Relaxed crystal structures

Ba3SrTi4O12 (I4mm), relaxed in r2SCANh:
{"group": "I4mm", "cell": {"a": 7.889, "c": 8.105}, "sites": [["Ba", "2a", 0, 0, 0], ["Ba", "4b", 0, 0.5, 0.0006], ["Sr", "2a", 0, 0, 0.5087], ["Ti", "8c", 0.2492, 0.2492, 0.2593], ["O", "8c", 0.2466, 0.2466, 0.4844], ["O", "8d", 0.2476, 0, 0.74], ["O", "8d", 0.2493, 0, 0.2409]]}

Ba12Sr4Ti15SiO48 (Cm), relaxed in r2SCANh:
{"group": "Cm", "cell": {"a": 19.654, "b": 11.124, "c": 11.133, "beta": 124.29}, "sites": [["Ba", "2a", 0, 0, 0], ["Ba", "2a", 0.2495, 0, 0.7514], ["Ba", "2a", 0.4997, 0, 0.5031], ["Ba", "2a", 0.7496, 0, 0.2473], ["Ba", "4b", 0.0004, 0.2507, 0.2509], ["Ba", "4b", 0.0015, 0.2546, 0.7521], ["Ba", "4b", 0.2499, 0.2509, 0.5006], ["Ba", "4b", 0.2511, 0.2512, 0.002], ["Sr", "2a", 0.0034, 0, 0.5065], ["Sr", "2a", 0.2541, 0, 0.2555], ["Sr", "2a", 0.5091, 0, 0.002], ["Sr", "2a", 0.7563, 0, 0.7591], ["Ti", "2a", 0.1278, 0, 0.386], ["Ti", "2a", 0.1294, 0, 0.8839], ["Ti", "2a", 0.3764, 0, 0.6301], ["Ti", "2a", 0.3806, 0, 0.1332], ["Ti", "2a", 0.6295, 0, 0.3831], ["Ti", "2a", 0.8798, 0, 0.1331], ["Ti", "2a", 0.8807, 0, 0.6336], ["Ti", "4b", 0.1297, 0.248, 0.1331], ["Ti", "4b", 0.1299, 0.2562, 0.6371], ["Ti", "4b", 0.3798, 0.2508, 0.3836], ["Ti", "4b", 0.3809, 0.2472, 0.8833], ["Si", "2a", 0.6403, 0, 0.8901], ["O", "2a", 0.24, 0, 0.4844], ["O", "2a", 0.2416, 0, 0.9931], ["O", "2a", 0.4855, 0, 0.7362], ["O", "2a", 0.4929, 0, 0.2371], ["O", "2a", 0.7418, 0, 0.4932], ["O", "2a", 0.7444, 0, 0.9857], ["O", "2a", 0.9932, 0, 0.7369], ["O", "2a", 0.9939, 0, 0.2445], ["O", "4b", 0.1203, 0.1242, 0.4941], ["O", "4b", 0.1201, 0.1252, 0.9915], ["O", "4b", 0.12, 0.1271, 0.7407], ["O", "4b", 0.12, 0.3762, 0.4931], ["O", "4b", 0.1201, 0.3766, 0.2382], ["O", "4b", 0.1209, 0.1274, 0.2397], ["O", "4b", 0.1235, 0.3874, 0.9816], ["O", "4b", 0.1242, 0.3858, 0.753], ["O", "4b", 0.2414, 0.2564, 0.7413], ["O", "4b", 0.2423, 0.2481, 0.2388], ["O", "4b", 0.3672, 0.1249, 0.487], ["O", "4b", 0.3674, 0.1256, 0.7407], ["O", "4b", 0.3707, 0.1232, 0.2432], ["O", "4b", 0.3706, 0.1254, 0.9918], ["O", "4b", 0.3712, 0.375, 0.4919], ["O", "4b", 0.3711, 0.3767, 0.7435], ["O", "4b", 0.3725, 0.3751, 0.9923], ["O", "4b", 0.3725, 0.3758, 0.2445], ["O", "4b", 0.4933, 0.2502, 0.494], ["O", "4b", 0.494, 0.2429, 0.9897]]}

Ba12Sr4PbTi15O48 (R3m), relaxed in r2SCANh:
{"group": "R3m", "cell": {"a": 11.296, "c": 27.81}, "sites": [["Ba", "9b", 0.1654, 0.8346, 0], ["Ba", "9b", 0.1664, 0.8336, 0.4993], ["Ba", "9b", 0.1664, 0.8336, 0.7495], ["Ba", "9b", 0.1684, 0.8316, 0.2491], ["Sr", "3a", 0, 0, 0.1652], ["Sr", "3a", 0, 0, 0.4195], ["Sr", "3a", 0, 0, 0.6689], ["Sr", "3a", 0, 0, 0.9185], ["Pb", "3a", 0, 0, 0.2897], ["Ti", "3a", 0, 0, 0.0444], ["Ti", "3a", 0, 0, 0.5445], ["Ti", "3a", 0, 0, 0.7918], ["Ti", "9b", 0.1617, 0.8383, 0.8763], ["Ti", "9b", 0.1647, 0.8353, 0.378], ["Ti", "9b", 0.1662, 0.8338, 0.1279], ["Ti", "9b", 0.1658, 0.8342, 0.6281], ["O", "9b", 0.0815, 0.9185, 0.0797], ["O", "9b", 0.0817, 0.9183, 0.5795], ["O", "9b", 0.082, 0.918, 0.83], ["O", "9b", 0.0887, 0.9113, 0.3328], ["O", "9b", 0.247, 0.753, 0.9093], ["O", "9b", 0.2497, 0.7503, 0.1619], ["O", "9b", 0.2496, 0.7504, 0.6618], ["O", "9b", 0.2508, 0.7492, 0.4128], ["O", "18c", 0.0024, 0.2483, 0.9125], ["O", "18c", 0.0032, 0.2507, 0.1623], ["O", "18c", 0.0031, 0.2511, 0.4135], ["O", "18c", 0.0043, 0.2494, 0.6629]]}

Ba3SrTi4O12 (R3m), no spin, relaxed in r2SCANh:
{"group": "R3m", "cell": {"a": 11.251, "c": 6.923}, "sites": [["Ba", "9b", 0.1666, 0.8334, 0], ["Sr", "3a", 0, 0, 0.6748], ["Ti", "3a", 0, 0, 0.1802], ["Ti", "9b", 0.1663, 0.8337, 0.5121], ["O", "9b", 0.0818, 0.9182, 0.3209], ["O", "9b", 0.2495, 0.7505, 0.6492], ["O", "18c", 0.0026, 0.2495, 0.653]]}

Ba12Sr4PtTi15O48 (Cm), relaxed in r2SCANh:
{"group": "Cm", "cell": {"a": 19.491, "b": 11.239, "c": 11.271, "beta": 125.19}, "sites": [["Ba", "2a", 0, 0, 0], ["Ba", "2a", 0.2491, 0, 0.7473], ["Ba", "2a", 0.4985, 0, 0.4954], ["Ba", "2a", 0.7485, 0, 0.2454], ["Ba", "4b", 0.2484, 0.25, 0.4954], ["Ba", "4b", 0.2487, 0.2498, 0.9964], ["Ba", "4b", 0.4986, 0.2505, 0.7468], ["Ba", "4b", 0.4992, 0.2516, 0.2464], ["Sr", "2a", 0.2457, 0, 0.2409], ["Sr", "2a", 0.4972, 0, 0.9918], ["Sr", "2a", 0.7478, 0, 0.7422], ["Sr", "2a", 0.9963, 0, 0.4905], ["Pt", "2a", 0.1253, 0, 0.3759], ["Ti", "2a", 0.1201, 0, 0.861], ["Ti", "2a", 0.3711, 0, 0.1126], ["Ti", "2a", 0.3727, 0, 0.6135], ["Ti", "2a", 0.6203, 0, 0.3608], ["Ti", "2a", 0.6218, 0, 0.866], ["Ti", "2a", 0.8709, 0, 0.6124], ["Ti", "2a", 0.8718, 0, 0.1125], ["Ti", "4b", 0.1205, 0.2524, 0.615], ["Ti", "4b", 0.1205, 0.2482, 0.1137], ["Ti", "4b", 0.3704, 0.2495, 0.3619], ["Ti", "4b", 0.3705, 0.2505, 0.8623], ["O", "2a", 0.0031, 0, 0.7546], ["O", "2a", 0.2527, 0, 0.5013], ["O", "2a", 0.2535, 0, 0.0085], ["O", "2a", 0.5022, 0, 0.7562], ["O", "2a", 0.5033, 0, 0.2549], ["O", "2a", 0.7524, 0, 0.0028], ["O", "2a", 0.7533, 0, 0.5088], ["O", "2a", 0.9993, 0, 0.2549], ["O", "4b", 0.0034, 0.2484, 0.5063], ["O", "4b", 0.0029, 0.2529, 0.0045], ["O", "4b", 0.124, 0.1254, 0.504], ["O", "4b", 0.1249, 0.3745, 0.0038], ["O", "4b", 0.1259, 0.1227, 0.754], ["O", "4b", 0.1258, 0.3778, 0.2542], ["O", "4b", 0.1274, 0.1245, 0.2503], ["O", "4b", 0.1274, 0.1263, 0.0061], ["O", "4b", 0.1267, 0.3771, 0.7537], ["O", "4b", 0.1277, 0.374, 0.5088], ["O", "4b", 0.2533, 0.2487, 0.2551], ["O", "4b", 0.2529, 0.2511, 0.755], ["O", "4b", 0.3754, 0.374, 0.756], ["O", "4b", 0.3748, 0.3769, 0.0031], ["O", "4b", 0.3761, 0.1227, 0.5052], ["O", "4b", 0.3757, 0.1261, 0.256], ["O", "4b", 0.3773, 0.1222, 0.0059], ["O", "4b", 0.3771, 0.1252, 0.7575], ["O", "4b", 0.377, 0.3742, 0.258], ["O", "4b", 0.3771, 0.3777, 0.5059]]}

Ba12Sr4MnTi15O48 (Cm), relaxed in r2SCANh:
{"group": "Cm", "cell": {"a": 19.547, "b": 11.236, "c": 11.291, "beta": 124.8}, "sites": [["Ba", "2a", 0, 0, 0], ["Ba", "2a", 0.2479, 0, 0.7432], ["Ba", "2a", 0.4976, 0, 0.4921], ["Ba", "2a", 0.7481, 0, 0.244], ["Ba", "4b", 0.247, 0.2491, 0.4921], ["Ba", "4b", 0.2477, 0.2491, 0.993], ["Ba", "4b", 0.4973, 0.2504, 0.7428], ["Ba", "4b", 0.4989, 0.253, 0.2438], ["Sr", "2a", 0.2416, 0, 0.2366], ["Sr", "2a", 0.4936, 0, 0.9848], ["Sr", "2a", 0.7448, 0, 0.7344], ["Sr", "2a", 0.9954, 0, 0.4837], ["Mn", "2a", 0.1224, 0, 0.3664], ["Ti", "2a", 0.1185, 0, 0.8574], ["Ti", "2a", 0.368, 0, 0.6064], ["Ti", "2a", 0.3695, 0, 0.1087], ["Ti", "2a", 0.6187, 0, 0.3571], ["Ti", "2a", 0.6188, 0, 0.8563], ["Ti", "2a", 0.8677, 0, 0.1066], ["Ti", "2a", 0.8697, 0, 0.6088], ["Ti", "4b", 0.1191, 0.2481, 0.6077], ["Ti", "4b", 0.1191, 0.2516, 0.1083], ["Ti", "4b", 0.369, 0.2491, 0.3582], ["Ti", "4b", 0.369, 0.2511, 0.8584], ["O", "2a", 0.0046, 0, 0.7564], ["O", "2a", 0.009, 0, 0.2647], ["O", "2a", 0.2529, 0, 0.5029], ["O", "2a", 0.2549, 0, 0.0105], ["O", "2a", 0.5044, 0, 0.7594], ["O", "2a", 0.5049, 0, 0.2556], ["O", "2a", 0.7542, 0, 0.0049], ["O", "2a", 0.7548, 0, 0.5104], ["O", "4b", 0.0048, 0.247, 0.5064], ["O", "4b", 0.0046, 0.2526, 0.0066], ["O", "4b", 0.1262, 0.1243, 0.5045], ["O", "4b", 0.1262, 0.3735, 0.0068], ["O", "4b", 0.127, 0.123, 0.7556], ["O", "4b", 0.1273, 0.3765, 0.2562], ["O", "4b", 0.1275, 0.3777, 0.7557], ["O", "4b", 0.1281, 0.1181, 0.2598], ["O", "4b", 0.1284, 0.1258, 0.0096], ["O", "4b", 0.1283, 0.3739, 0.5093], ["O", "4b", 0.2544, 0.2478, 0.2562], ["O", "4b", 0.2543, 0.2519, 0.756], ["O", "4b", 0.3767, 0.123, 0.506], ["O", "4b", 0.3769, 0.1266, 0.2572], ["O", "4b", 0.3766, 0.374, 0.7575], ["O", "4b", 0.3767, 0.3769, 0.0063], ["O", "4b", 0.3779, 0.1221, 0.0066], ["O", "4b", 0.3779, 0.1254, 0.7588], ["O", "4b", 0.3783, 0.3751, 0.2591], ["O", "4b", 0.3778, 0.3778, 0.5067]]}

Ba12Sr4ZrTi15O48 (R3m), relaxed in r2SCANh:
{"group": "R3m", "cell": {"a": 11.286, "c": 27.764}, "sites": [["Ba", "9b", 0.1652, 0.8348, 0], ["Ba", "9b", 0.1662, 0.8338, 0.7496], ["Ba", "9b", 0.1667, 0.8333, 0.4993], ["Ba", "9b", 0.1684, 0.8316, 0.2492], ["Sr", "3a", 0, 0, 0.1656], ["Sr", "3a", 0, 0, 0.4195], ["Sr", "3a", 0, 0, 0.6692], ["Sr", "3a", 0, 0, 0.9182], ["Zr", "3a", 0, 0, 0.2907], ["Ti", "3a", 0, 0, 0.0445], ["Ti", "3a", 0, 0, 0.5445], ["Ti", "3a", 0, 0, 0.7922], ["Ti", "9b", 0.1629, 0.8371, 0.8766], ["Ti", "9b", 0.1645, 0.8355, 0.3777], ["Ti", "9b", 0.1661, 0.8339, 0.1279], ["Ti", "9b", 0.1658, 0.8342, 0.628], ["O", "9b", 0.0815, 0.9185, 0.0799], ["O", "9b", 0.0817, 0.9183, 0.5796], ["O", "9b", 0.082, 0.918, 0.83], ["O", "9b", 0.0869, 0.9131, 0.3321], ["O", "9b", 0.2477, 0.7523, 0.9107], ["O", "9b", 0.2496, 0.7504, 0.162], ["O", "9b", 0.2496, 0.7504, 0.6619], ["O", "9b", 0.2506, 0.7494, 0.4126], ["O", "18c", 0.0026, 0.2488, 0.9126], ["O", "18c", 0.0031, 0.2501, 0.1626], ["O", "18c", 0.0028, 0.2505, 0.4133], ["O", "18c", 0.0039, 0.2496, 0.6628]]}

Ba12Sr4Ti15SnO48 (R3m), relaxed in r2SCANh:
{"group": "R3m", "cell": {"a": 11.268, "c": 27.713}, "sites": [["Ba", "9b", 0.1655, 0.8345, 0], ["Ba", "9b", 0.1674, 0.8326, 0.2495], ["Ba", "9b", 0.1671, 0.8329, 0.4998], ["Ba", "9b", 0.1667, 0.8333, 0.7501], ["Sr", "3a", 0, 0, 0.1644], ["Sr", "3a", 0, 0, 0.4168], ["Sr", "3a", 0, 0, 0.6647], ["Sr", "3a", 0, 0, 0.9137], ["Ti", "3a", 0, 0, 0.0382], ["Ti", "3a", 0, 0, 0.5383], ["Ti", "3a", 0, 0, 0.7906], ["Ti", "9b", 0.1672, 0.8328, 0.1215], ["Ti", "9b", 0.1675, 0.8325, 0.6214], ["Ti", "9b", 0.1692, 0.8308, 0.872], ["Ti", "9b", 0.1701, 0.8299, 0.3727], ["Sn", "3a", 0, 0, 0.2927], ["O", "9b", 0.083, 0.917, 0.8365], ["O", "9b", 0.0838, 0.9162, 0.0873], ["O", "9b", 0.0844, 0.9156, 0.3378], ["O", "9b", 0.0838, 0.9162, 0.5874], ["O", "9b", 0.2476, 0.7524, 0.9172], ["O", "9b", 0.2511, 0.7489, 0.4189], ["O", "9b", 0.2518, 0.7482, 0.1694], ["O", "9b", 0.2515, 0.7485, 0.6696], ["O", "18c", 0.0854, 0.4161, 0.8359], ["O", "18c", 0.0866, 0.4172, 0.0865], ["O", "18c", 0.0868, 0.4174, 0.3366], ["O", "18c", 0.0876, 0.4174, 0.5863]]}

Ba12Sr3CaTi16O48 (I4mm), relaxed in r2SCANh:
{"group": "I4mm", "cell": {"a": 11.137, "c": 16.275}, "sites": [["Ba", "2a", 0, 0, 0], ["Ba", "2a", 0, 0, 0.4982], ["Ba", "4b", 0, 0.5, 0.248], ["Ba", "8c", 0.2495, 0.2495, 0.7487], ["Ba", "8c", 0.2499, 0.2499, 0.9991], ["Sr", "2a", 0, 0, 0.2524], ["Sr", "4b", 0, 0.5, 0.0048], ["Ca", "2a", 0, 0, 0.7716], ["Ti", "8d", 0.2465, 0, 0.6289], ["Ti", "8d", 0.2497, 0, 0.1288], ["Ti", "8d", 0.2506, 0, 0.378], ["Ti", "8d", 0.2519, 0, 0.8786], ["O", "8c", 0.1222, 0.1222, 0.8677], ["O", "8c", 0.1239, 0.1239, 0.3683], ["O", "8c", 0.1247, 0.1247, 0.1189], ["O", "8c", 0.1254, 0.1254, 0.6164], ["O", "8d", 0.2423, 0, 0.7404], ["O", "8d", 0.2464, 0, 0.2407], ["O", "8d", 0.254, 0, 0.9904], ["O", "8d", 0.2546, 0, 0.4896], ["O", "16e", 0.1245, 0.3747, 0.868], ["O", "16e", 0.1237, 0.376, 0.619]]}

Ba12Sr4HfTi15O48 (R3m), relaxed in r2SCANh:
{"group": "R3m", "cell": {"a": 11.281, "c": 27.747}, "sites": [["Ba", "9b", 0.1653, 0.8347, 0], ["Ba", "9b", 0.1661, 0.8339, 0.7496], ["Ba", "9b", 0.1667, 0.8333, 0.4993], ["Ba", "9b", 0.1683, 0.8317, 0.2492], ["Sr", "3a", 0, 0, 0.1656], ["Sr", "3a", 0, 0, 0.4192], ["Sr", "3a", 0, 0, 0.6692], ["Sr", "3a", 0, 0, 0.9181], ["Hf", "3a", 0, 0, 0.2906], ["Ti", "3a", 0, 0, 0.0445], ["Ti", "3a", 0, 0, 0.5445], ["Ti", "3a", 0, 0, 0.7922], ["Ti", "9b", 0.1631, 0.8369, 0.8767], ["Ti", "9b", 0.1644, 0.8356, 0.3776], ["Ti", "9b", 0.1661, 0.8339, 0.1279], ["Ti", "9b", 0.1659, 0.8341, 0.628], ["O", "9b", 0.0815, 0.9185, 0.0799], ["O", "9b", 0.0818, 0.9182, 0.5797], ["O", "9b", 0.082, 0.918, 0.8301], ["O", "9b", 0.0864, 0.9136, 0.332], ["O", "9b", 0.2481, 0.7519, 0.9111], ["O", "9b", 0.2496, 0.7504, 0.162], ["O", "9b", 0.2505, 0.7495, 0.4126], ["O", "9b", 0.2496, 0.7504, 0.662], ["O", "18c", 0.0026, 0.2489, 0.9127], ["O", "18c", 0.003, 0.2499, 0.1627], ["O", "18c", 0.0027, 0.2504, 0.4134], ["O", "18c", 0.0038, 0.2495, 0.6629]]}

Ba12Sr4Ti15GeO48 (Cm), relaxed in r2SCANh:
{"group": "Cm", "cell": {"a": 19.458, "b": 11.219, "c": 11.245, "beta": 125.09}, "sites": [["Ba", "2a", 0, 0, 0], ["Ba", "2a", 0.2491, 0, 0.7469], ["Ba", "2a", 0.4986, 0, 0.4957], ["Ba", "2a", 0.7483, 0, 0.2449], ["Ba", "4b", 0.2481, 0.2499, 0.495], ["Ba", "4b", 0.2484, 0.25, 0.9957], ["Ba", "4b", 0.4986, 0.2499, 0.7461], ["Ba", "4b", 0.4991, 0.2518, 0.246], ["Sr", "2a", 0.2448, 0, 0.2413], ["Sr", "2a", 0.4969, 0, 0.9907], ["Sr", "2a", 0.7471, 0, 0.7413], ["Sr", "2a", 0.9968, 0, 0.4892], ["Ti", "2a", 0.1201, 0, 0.8611], ["Ti", "2a", 0.3693, 0, 0.6106], ["Ti", "2a", 0.3709, 0, 0.1125], ["Ti", "2a", 0.6201, 0, 0.3605], ["Ti", "2a", 0.6208, 0, 0.8625], ["Ti", "2a", 0.8708, 0, 0.6122], ["Ti", "2a", 0.8716, 0, 0.1125], ["Ti", "4b", 0.1204, 0.2487, 0.1137], ["Ti", "4b", 0.1206, 0.2489, 0.612], ["Ti", "4b", 0.3701, 0.2497, 0.3615], ["Ti", "4b", 0.3705, 0.2507, 0.8622], ["Ge", "2a", 0.1229, 0, 0.3693], ["O", "2a", 0.0033, 0, 0.7544], ["O", "2a", 0.0047, 0, 0.2601], ["O", "2a", 0.2492, 0, 0.4997], ["O", "2a", 0.2535, 0, 0.0084], ["O", "2a", 0.5034, 0, 0.2548], ["O", "2a", 0.5029, 0, 0.7571], ["O", "2a", 0.7533, 0, 0.5085], ["O", "2a", 0.7535, 0, 0.0039], ["O", "4b", 0.0031, 0.2521, 0.005], ["O", "4b", 0.004, 0.247, 0.5055], ["O", "4b", 0.1254, 0.1215, 0.501], ["O", "4b", 0.1252, 0.3736, 0.0052], ["O", "4b", 0.126, 0.1227, 0.7532], ["O", "4b", 0.1259, 0.3772, 0.2541], ["O", "4b", 0.127, 0.3772, 0.754], ["O", "4b", 0.1276, 0.1206, 0.2569], ["O", "4b", 0.1275, 0.1255, 0.0073], ["O", "4b", 0.1276, 0.3733, 0.5081], ["O", "4b", 0.2532, 0.2481, 0.2551], ["O", "4b", 0.2529, 0.2511, 0.7544], ["O", "4b", 0.3753, 0.1224, 0.5043], ["O", "4b", 0.3758, 0.1261, 0.256], ["O", "4b", 0.3755, 0.3741, 0.7557], ["O", "4b", 0.3756, 0.3769, 0.0037], ["O", "4b", 0.3773, 0.1224, 0.0055], ["O", "4b", 0.377, 0.125, 0.7569], ["O", "4b", 0.3774, 0.3745, 0.2578], ["O", "4b", 0.3772, 0.3775, 0.5054]]}
